Relaxed structures from a DFT study of Al(iPr-amd) adsorbed on Al/Co-terminated CoAl(110)

They can include metastable forms and reference structures, such as a clean host or a free molecule. Learned potentials proposed many of the starting structures, and made any amorphous part.

A slab (Al57C8Co56H17N2), relaxed in rev-vdW-DF2 with the first 56 atoms held:
140
Lattice="13.9062 0 0 -4.6354 11.472 0 0 0 25" pbc="T T F"
Al 0 0 6
Al 6.953 0 6
Co 4.635 0.819 6
Co 11.589 0.819 6
Al 2.318 1.639 6
Al 9.271 1.639 6
Co 0 2.458 6
Co 6.953 2.458 6
Al 4.635 3.278 6
Al 11.589 3.278 6
Co 2.318 4.097 6
Co 9.271 4.097 6
Al 0 4.917 6
Al 6.953 4.917 6
Co -2.318 5.736 6
Co 4.635 5.736 6
Al 2.318 6.555 6
Al 9.271 6.555 6
Co 0 7.375 6
Co 6.953 7.375 6
Al -2.318 8.194 6
Al 4.635 8.194 6
Co 2.318 9.014 6
Co 9.271 9.014 6
Al 0 9.833 6
Al 6.953 9.833 6
Co -2.318 10.653 6
Co 4.635 10.653 6
Al 3.477 0 8.007
Al 10.43 0 8.007
Co 1.159 0.819 8.007
Co 8.112 0.819 8.007
Al 5.794 1.639 8.007
Al 12.747 1.639 8.007
Co 3.477 2.458 8.007
Co 10.43 2.458 8.007
Al 1.159 3.278 8.007
Al 8.112 3.278 8.007
Co -1.159 4.097 8.007
Co 5.794 4.097 8.007
Al 3.477 4.917 8.007
Al 10.43 4.917 8.007
Co 1.159 5.736 8.007
Co 8.112 5.736 8.007
Al -1.159 6.555 8.007
Al 5.794 6.555 8.007
Co 3.477 7.375 8.007
Co 10.43 7.375 8.007
Al 1.159 8.194 8.007
Al 8.112 8.194 8.007
Co -1.159 9.014 8.007
Co 5.794 9.014 8.007
Al -3.477 9.833 8.007
Al 3.477 9.833 8.007
Co 1.159 10.653 8.007
Co 8.112 10.653 8.007
Al 0 0 10.02
Al 6.953 0 10.025
Co 4.634 0.814 9.989
Co 11.586 0.819 9.999
Al 2.315 1.638 10.012
Al 9.271 1.638 10.028
Co -0.002 2.459 9.995
Co 6.959 2.457 9.989
Al 4.63 3.284 10.009
Al 11.586 3.276 10.02
Co 2.313 4.099 9.991
Co 9.271 4.093 9.998
Al -0.001 4.919 10.018
Al 6.955 4.917 10.012
Co -2.318 5.736 9.995
Co 4.636 5.736 9.989
Al 2.315 6.556 10.012
Al 9.272 6.554 10.018
Co 0 7.379 9.998
Co 6.958 7.373 9.991
Al -2.315 8.196 10.02
Al 4.641 8.189 10.009
Co 2.312 9.015 9.989
Co 9.273 9.013 9.995
Al 0 9.834 10.028
Al 6.956 9.834 10.012
Co -2.315 10.653 9.999
Co 4.637 10.658 9.989
Co 1.17 0.823 11.941
Co 3.462 2.46 11.932
Co -1.162 4.096 11.941
Co 5.798 4.109 11.932
Co 1.163 5.748 11.941
Co 8.108 5.724 11.941
Co 3.473 7.363 11.932
Co 10.433 7.376 11.941
Co 5.809 9.012 11.932
Co 8.101 10.649 11.941
Co 8.088 0.802 12
Al 5.772 1.67 12.034
Co 10.427 2.454 11.953
Co -1.155 9.018 11.953
Al 3.499 9.803 12.035
Co 1.184 10.671 12.002
Al 10.41 0.003 12.146
Al 12.751 1.633 12.129
Al 1.152 3.287 12.13
Al 8.109 3.256 12.148
Al 3.475 4.914 12.123
Al 10.425 4.918 12.128
Al -1.154 6.555 12.128
Al 5.796 6.559 12.123
Al 1.162 8.216 12.148
Al 8.118 8.186 12.13
Al -3.48 9.84 12.129
Al -1.139 11.469 12.148
Al 6.957 0.007 13.994
H 3.961 1.986 14.595
H 6.062 3.485 14.589
H 3.189 8.016 14.597
H 5.295 9.513 14.581
N 6.315 0.913 15.594
N 2.956 10.582 15.618
C 4.058 1.899 15.692
C 6.115 3.368 15.685
C 3.153 8.128 15.695
C 5.212 9.596 15.678
H 3.635 0.929 15.993
H 7.171 3.455 15.983
H 2.103 8.041 16.011
H 5.639 10.565 15.978
C 5.523 2.025 16.117
H 3.453 2.703 16.14
H 5.552 4.201 16.133
H 3.724 7.293 16.129
H 5.822 8.79 16.115
C 3.754 9.469 16.124
C 6.947 0.016 16.367
H 5.556 1.983 17.219
H 3.741 9.501 17.227
C 6.913 0.054 17.866
H 5.873 0.004 18.221
H 7.341 1 18.23
H 2.835 10.7 18.314

A slab (Al57C8Co56H17N2), relaxed in rev-vdW-DF2 with the first 56 atoms held:
140
Lattice="13.9062 0 0 -4.6354 11.472 0 0 0 25" pbc="T T F"
Al 0 0 6
Al 6.953 0 6
Co 4.635 0.819 6
Co 11.589 0.819 6
Al 2.318 1.639 6
Al 9.271 1.639 6
Co 0 2.458 6
Co 6.953 2.458 6
Al 4.635 3.278 6
Al 11.589 3.278 6
Co 2.318 4.097 6
Co 9.271 4.097 6
Al 0 4.917 6
Al 6.953 4.917 6
Co -2.318 5.736 6
Co 4.635 5.736 6
Al 2.318 6.555 6
Al 9.271 6.555 6
Co 0 7.375 6
Co 6.953 7.375 6
Al -2.318 8.194 6
Al 4.635 8.194 6
Co 2.318 9.014 6
Co 9.271 9.014 6
Al 0 9.833 6
Al 6.953 9.833 6
Co -2.318 10.653 6
Co 4.635 10.653 6
Al 3.477 0 8.007
Al 10.43 0 8.007
Co 1.159 0.819 8.007
Co 8.112 0.819 8.007
Al 5.794 1.639 8.007
Al 12.747 1.639 8.007
Co 3.477 2.458 8.007
Co 10.43 2.458 8.007
Al 1.159 3.278 8.007
Al 8.112 3.278 8.007
Co -1.159 4.097 8.007
Co 5.794 4.097 8.007
Al 3.477 4.917 8.007
Al 10.43 4.917 8.007
Co 1.159 5.736 8.007
Co 8.112 5.736 8.007
Al -1.159 6.555 8.007
Al 5.794 6.555 8.007
Co 3.477 7.375 8.007
Co 10.43 7.375 8.007
Al 1.159 8.194 8.007
Al 8.112 8.194 8.007
Co -1.159 9.014 8.007
Co 5.794 9.014 8.007
Al -3.477 9.833 8.007
Al 3.477 9.833 8.007
Co 1.159 10.653 8.007
Co 8.112 10.653 8.007
Al 13.9 0.007 10.007
Co 4.634 0.815 10
Co 11.583 0.822 9.992
Al 2.319 1.639 10.013
Al 9.269 1.641 10.019
Co 0 2.458 9.99
Co 6.953 2.458 9.996
Al 4.636 3.275 10.02
Al 11.587 3.278 10.012
Co 2.323 4.095 9.992
Co 9.271 4.101 9.998
Al 0.006 4.91 10.009
Al 6.956 4.919 10.02
Co 4.638 5.735 9.996
Co 11.584 5.738 9.989
Al 2.32 6.555 10.013
Al 9.27 6.556 10.024
Co 0.002 7.379 9.989
Co 6.956 7.376 10.001
Al -2.318 8.193 10.019
Al 4.636 8.194 10.022
Co 2.316 9.012 10
Co 9.267 9.008 9.986
Al 0.002 9.833 10.023
Al 6.95 9.833 10.012
Co -2.311 10.652 9.987
Co 4.633 10.654 9.996
Al 2.315 11.47 10.02
Co 1.158 0.832 11.931
Co 8.108 0.819 11.941
Co 3.471 2.445 11.944
Co 10.434 2.472 11.941
Co -1.16 4.085 11.932
Co 5.798 4.098 11.941
Co 1.173 5.73 11.932
Co 3.465 7.369 11.943
Co 5.806 9.02 11.943
Co 8.095 10.659 11.929
Co 8.118 5.744 11.951
Al -1.133 6.523 12.046
Co 10.452 7.393 11.989
Co -1.178 8.998 11.983
Al -3.505 9.868 12.024
Co 1.152 10.645 11.951
Al 10.424 0.01 12.133
Al 5.788 1.638 12.128
Al 12.746 1.637 12.13
Al 1.159 3.28 12.133
Al 8.117 3.279 12.128
Al 3.482 4.907 12.133
Al 10.437 4.939 12.149
Al 5.792 6.563 12.129
Al 3.479 9.826 12.129
Al 1.138 8.19 12.154
Al 8.134 8.2 12.159
Al -1.169 11.451 12.155
Al -2.32 8.217 13.957
H -3.878 10.936 14.607
H -1.611 4.831 14.807
H 0.525 6.259 14.899
N -2.945 9.318 15.412
C -3.669 10.567 15.631
N -1.837 7.436 15.664
H 8.291 9.606 15.738
H 2.767 0.305 15.765
C -1.742 4.993 15.89
C 0.362 6.389 15.982
H 11.088 4.956 16.113
C 1.814 0.182 16.3
H 1.278 1.143 16.264
C -1.133 6.334 16.309
H 0.8 7.354 16.278
C -2.422 8.464 16.301
C 8.87 10.361 16.291
H 8.3 11.303 16.274
H -1.244 4.161 16.413
H 0.904 5.584 16.501
H 8.953 10.035 17.338
H -1.251 6.437 17.403
H -2.6 11.432 17.354
C -2.459 8.597 17.795
H -3.015 9.482 18.108
H -2.93 7.708 18.241
H -1.436 8.664 18.195

A slab (Al57C8Co56H17N2), relaxed in rev-vdW-DF2 with the first 56 atoms held:
140
Lattice="13.9062 0 0 -4.6354 11.472 0 0 0 25" pbc="T T F"
Al 0 0 6
Al 6.953 0 6
Co 4.635 0.819 6
Co 11.589 0.819 6
Al 2.318 1.639 6
Al 9.271 1.639 6
Co 0 2.458 6
Co 6.953 2.458 6
Al 4.635 3.278 6
Al 11.589 3.278 6
Co 2.318 4.097 6
Co 9.271 4.097 6
Al 0 4.917 6
Al 6.953 4.917 6
Co -2.318 5.736 6
Co 4.635 5.736 6
Al 2.318 6.555 6
Al 9.271 6.555 6
Co 0 7.375 6
Co 6.953 7.375 6
Al -2.318 8.194 6
Al 4.635 8.194 6
Co 2.318 9.014 6
Co 9.271 9.014 6
Al 0 9.833 6
Al 6.953 9.833 6
Co -2.318 10.653 6
Co 4.635 10.653 6
Al 3.477 0 8.007
Al 10.43 0 8.007
Co 1.159 0.819 8.007
Co 8.112 0.819 8.007
Al 5.794 1.639 8.007
Al 12.747 1.639 8.007
Co 3.477 2.458 8.007
Co 10.43 2.458 8.007
Al 1.159 3.278 8.007
Al 8.112 3.278 8.007
Co -1.159 4.097 8.007
Co 5.794 4.097 8.007
Al 3.477 4.917 8.007
Al 10.43 4.917 8.007
Co 1.159 5.736 8.007
Co 8.112 5.736 8.007
Al -1.159 6.555 8.007
Al 5.794 6.555 8.007
Co 3.477 7.375 8.007
Co 10.43 7.375 8.007
Al 1.159 8.194 8.007
Al 8.112 8.194 8.007
Co -1.159 9.014 8.007
Co 5.794 9.014 8.007
Al -3.477 9.833 8.007
Al 3.477 9.833 8.007
Co 1.159 10.653 8.007
Co 8.112 10.653 8.007
Al 6.951 -0.001 10.012
Co 4.634 0.82 9.995
Co 11.594 0.817 9.99
Al 2.315 1.637 10.02
Al 9.266 1.644 10.009
Co 0 2.454 9.998
Co 6.949 2.459 9.991
Al 4.634 3.279 10.018
Al 11.591 3.277 10.012
Co 2.318 4.097 9.995
Co 9.271 4.097 9.989
Al 0.002 4.914 10.018
Al 6.951 4.916 10.012
Co -2.312 5.734 9.991
Co 4.636 5.74 9.998
Al 9.277 6.549 10.008
Al 2.321 6.557 10.02
Co 0.003 7.374 9.995
Co 6.947 7.375 9.989
Al -2.315 8.195 10.012
Al 4.635 8.195 10.027
Co 2.321 9.014 9.999
Co 9.274 9.019 9.988
Al 0 9.833 10.02
Al 6.954 9.833 10.025
Co 4.634 10.646 9.99
Co -2.32 10.652 9.999
Al -4.636 11.471 10.029
Co 8.098 0.82 11.932
Co 3.474 2.457 11.941
Co 10.433 2.469 11.932
Co -1.162 4.084 11.941
Co 5.799 4.109 11.941
Co 1.163 5.737 11.941
Co 8.11 5.723 11.932
Co 10.446 7.373 11.931
Co -1.17 9.009 11.941
Co 1.171 10.656 11.942
Al 10.408 0.029 12.04
Co 1.156 0.815 11.953
Co 3.48 7.379 11.953
Al 8.137 8.163 12.029
Co 5.819 9.029 12
Co 8.087 10.632 12.003
Al 5.789 1.647 12.131
Al 12.744 1.616 12.148
Al 1.155 3.278 12.128
Al 8.111 3.273 12.123
Al 3.482 4.915 12.128
Al 10.433 4.918 12.122
Al -1.151 6.546 12.13
Al 5.797 6.576 12.146
Al 1.155 8.2 12.129
Al -3.495 9.836 12.147
Al 3.497 9.83 12.149
Al -1.155 11.465 12.129
Al 6.948 9.804 13.994
H 7.906 6.364 14.509
H 8.659 0.362 14.621
H 10.78 1.83 14.638
H 9.993 7.886 14.608
C 7.828 6.444 15.608
N 7.611 8.896 15.604
N 6.354 10.712 15.608
C 8.752 0.262 15.717
C 10.832 1.699 15.732
C 9.876 7.924 15.706
H 6.766 6.342 15.88
H 11.89 1.764 16.031
H 8.387 5.598 16.038
H 3.678 10.768 16.008
C 10.218 0.359 16.146
H 10.476 7.104 16.129
C 8.404 7.773 16.098
H 10.288 8.882 16.058
H 8.161 1.071 16.173
H 10.283 2.535 16.192
C 7.014 9.823 16.366
H 10.247 0.3 17.248
H 8.349 7.765 17.2
C 7.062 9.894 17.863
H 7.422 10.883 18.18
H 7.722 9.134 18.292
H 6.055 9.758 18.284

A slab (Al57C8Co56H17N2), relaxed in rev-vdW-DF2 with the first 56 atoms held:
140
Lattice="13.9062 0 0 -4.6354 11.472 0 0 0 25" pbc="T T F"
Al 0 0 6
Al 6.953 0 6
Co 4.635 0.819 6
Co 11.589 0.819 6
Al 2.318 1.639 6
Al 9.271 1.639 6
Co 0 2.458 6
Co 6.953 2.458 6
Al 4.635 3.278 6
Al 11.589 3.278 6
Co 2.318 4.097 6
Co 9.271 4.097 6
Al 0 4.917 6
Al 6.953 4.917 6
Co -2.318 5.736 6
Co 4.635 5.736 6
Al 2.318 6.555 6
Al 9.271 6.555 6
Co 0 7.375 6
Co 6.953 7.375 6
Al -2.318 8.194 6
Al 4.635 8.194 6
Co 2.318 9.014 6
Co 9.271 9.014 6
Al 0 9.833 6
Al 6.953 9.833 6
Co -2.318 10.653 6
Co 4.635 10.653 6
Al 3.477 0 8.007
Al 10.43 0 8.007
Co 1.159 0.819 8.007
Co 8.112 0.819 8.007
Al 5.794 1.639 8.007
Al 12.747 1.639 8.007
Co 3.477 2.458 8.007
Co 10.43 2.458 8.007
Al 1.159 3.278 8.007
Al 8.112 3.278 8.007
Co -1.159 4.097 8.007
Co 5.794 4.097 8.007
Al 3.477 4.917 8.007
Al 10.43 4.917 8.007
Co 1.159 5.736 8.007
Co 8.112 5.736 8.007
Al -1.159 6.555 8.007
Al 5.794 6.555 8.007
Co 3.477 7.375 8.007
Co 10.43 7.375 8.007
Al 1.159 8.194 8.007
Al 8.112 8.194 8.007
Co -1.159 9.014 8.007
Co 5.794 9.014 8.007
Al -3.477 9.833 8.007
Al 3.477 9.833 8.007
Co 1.159 10.653 8.007
Co 8.112 10.653 8.007
Al 0 0.001 10.019
Al 6.953 0 10.022
Co 4.632 0.818 10.001
Co 11.586 0.816 9.989
Al 2.318 1.638 10.026
Al 9.269 1.639 10.013
Co 0.005 2.456 9.991
Co 6.951 2.459 9.996
Al 4.632 3.275 10.02
Al 11.583 3.284 10.009
Co 2.317 4.093 9.998
Co 9.266 4.1 9.992
Al 0.002 4.916 10.012
Al 6.952 4.919 10.02
Co -2.318 5.736 9.991
Co 4.636 5.736 9.996
Al 2.319 6.553 10.019
Al 9.269 6.556 10.013
Co 0.006 7.372 9.992
Co 6.954 7.379 9.998
Al -2.312 8.188 10.008
Al 4.638 8.196 10.02
Co 2.32 9.013 9.996
Co 9.264 9.015 9.987
Al 0.003 9.833 10.012
Al 6.95 9.834 10.021
Co -2.314 10.659 9.986
Co 4.637 10.654 10
Co 8.124 0.825 11.943
Co 10.415 2.464 11.932
Co -1.158 4.108 11.932
Co 5.791 4.096 11.941
Co 1.155 5.722 11.942
Co 8.117 5.749 11.944
Co 3.481 7.376 11.941
Co 10.43 7.363 11.933
Co -1.14 9.007 11.929
Co 1.146 10.646 11.943
Co 1.135 0.799 11.993
Al 12.72 1.67 12.048
Co 3.471 2.451 11.952
Co 5.8 9.021 11.95
Al -3.445 9.799 12.024
Co 8.13 10.666 11.979
Al 5.797 1.631 12.129
Al 1.151 3.255 12.149
Al 8.107 3.287 12.133
Al 3.472 4.916 12.128
Al 10.43 4.915 12.133
Al -1.157 6.557 12.131
Al 5.8 6.556 12.128
Al 1.165 8.183 12.134
Al 8.12 8.215 12.147
Al 3.474 9.84 12.129
Al 10.45 0.004 12.155
Al -1.182 11.466 12.162
Al 9.278 11.442 13.958
H -3.375 8.559 14.566
H -0.77 3.317 14.777
H 11.025 1.867 14.979
N -4.132 10.254 15.398
H 8.381 7.952 15.641
C -3.577 8.918 15.596
N 13.431 0.732 15.671
H -1.529 9.617 15.795
C -0.593 3.174 15.856
H 0.491 3.226 16.034
C 11.23 1.759 16.057
H 9.734 6.902 16.118
C 9.331 7.923 16.196
C 12.737 1.837 16.324
H -1.779 7.925 16.291
C -2.222 8.933 16.308
C 9.256 11.104 16.293
H 10.815 0.794 16.387
H -1.078 4.009 16.385
H 10.698 2.567 16.584
H 9.117 8.12 17.257
H 12.9 1.757 17.414
H -2.303 9.248 17.36
C 9.175 10.899 17.776
H 9.71 10 18.088
H 8.124 10.812 18.089
H 0.334 0.293 18.301
